Relaxed structures: GaN/In0.3125Al0.4375Ga0.25N on ZnO(0001)

Each layer is strained to the substrate's lattice, and an alloy is one quasirandom cell.

A superlattice of the two layers (Al9Ga31In8N48), relaxed in r2SCAN:
96
Lattice="6.456 0 0 -3.228 5.5911 0 0 0 31.3328" pbc="T T T"
N -0.016 1.819 0.604
N -1.641 4.641 0.632
N 3.22 1.842 0.752
N 1.611 4.639 0.798
Ga 1.589 0.905 1.293
Ga 4.844 0.92 1.337
Ga -0.029 3.687 1.271
Ga 3.232 3.707 1.343
N -0.018 3.698 3.238
N 1.6 0.908 3.251
N 4.841 0.919 3.28
N 3.229 3.708 3.283
Ga -0.004 1.846 3.885
Ga 3.218 1.841 3.876
Ga -1.616 4.639 3.882
Ga 1.601 4.636 3.862
N 3.221 1.848 5.828
N -0.002 1.852 5.833
N -1.616 4.647 5.83
N 1.606 4.644 5.819
Ga 1.61 0.919 6.448
Ga 4.837 0.916 6.438
Ga -0.003 3.716 6.447
Ga 3.222 3.716 6.437
N 1.612 0.924 8.398
N 4.842 0.924 8.391
N -0.001 3.722 8.397
N 3.226 3.723 8.39
Ga -0.002 1.859 9.01
Ga 3.229 1.859 9.002
Ga -1.615 4.652 9.013
Ga 1.613 4.653 9.012
N 3.232 1.866 10.949
N 0 1.867 10.962
N -1.611 4.658 10.967
N 1.616 4.66 10.966
Ga 1.621 0.939 11.565
Ga 4.84 0.937 11.574
Ga 0.005 3.728 11.588
Ga 3.229 3.722 11.579
N 4.839 0.946 13.522
N 1.628 0.95 13.506
N 3.23 3.722 13.531
N 0.009 3.732 13.551
Ga 0.01 1.851 14.139
Ga -1.62 4.684 14.117
Ga 1.632 4.68 14.145
Ga 3.23 1.863 14.178
N -1.69 4.779 16.039
N 0.016 1.737 16.077
N 1.706 4.769 16.088
N 3.231 1.829 16.164
Al 1.591 0.929 16.722
Al 4.883 0.953 16.71
In -0.014 3.736 16.75
Ga 3.257 3.767 16.687
N 1.522 0.884 18.637
N 4.967 1.016 18.597
N 3.355 3.814 18.607
N -0.092 3.703 18.87
Ga 0.027 1.871 19.411
In 3.225 1.887 19.363
Ga -1.632 4.69 19.443
In 1.659 4.685 19.429
N 0.136 1.949 21.404
N 3.098 1.975 21.493
N 1.633 4.532 21.546
N -1.629 4.678 21.456
Al 1.628 0.948 22.044
In 4.839 0.967 22.099
Al 3.228 3.743 22.123
Al 0.004 3.755 22.051
N 1.714 0.848 23.92
N 3.231 3.769 24.042
N -0.005 3.881 23.969
N 4.742 0.862 24.193
Al -1.613 4.687 24.607
In 0.044 1.882 24.684
Ga 3.196 1.864 24.713
Al 1.61 4.66 24.661
N -1.699 4.768 26.502
N 1.686 4.726 26.558
N 3.2 1.816 26.703
N 0.012 1.728 26.781
Al 4.852 0.91 27.237
Ga 3.24 3.753 27.209
Al 1.591 0.896 27.3
In -0.032 3.753 27.331
N 4.927 0.955 29.117
N 3.338 3.777 29.15
N 1.527 0.84 29.209
N -0.094 3.658 29.446
Ga -0.014 1.803 29.93
In 3.23 1.847 29.938
Ga -1.639 4.65 29.984
In 1.651 4.66 30.006
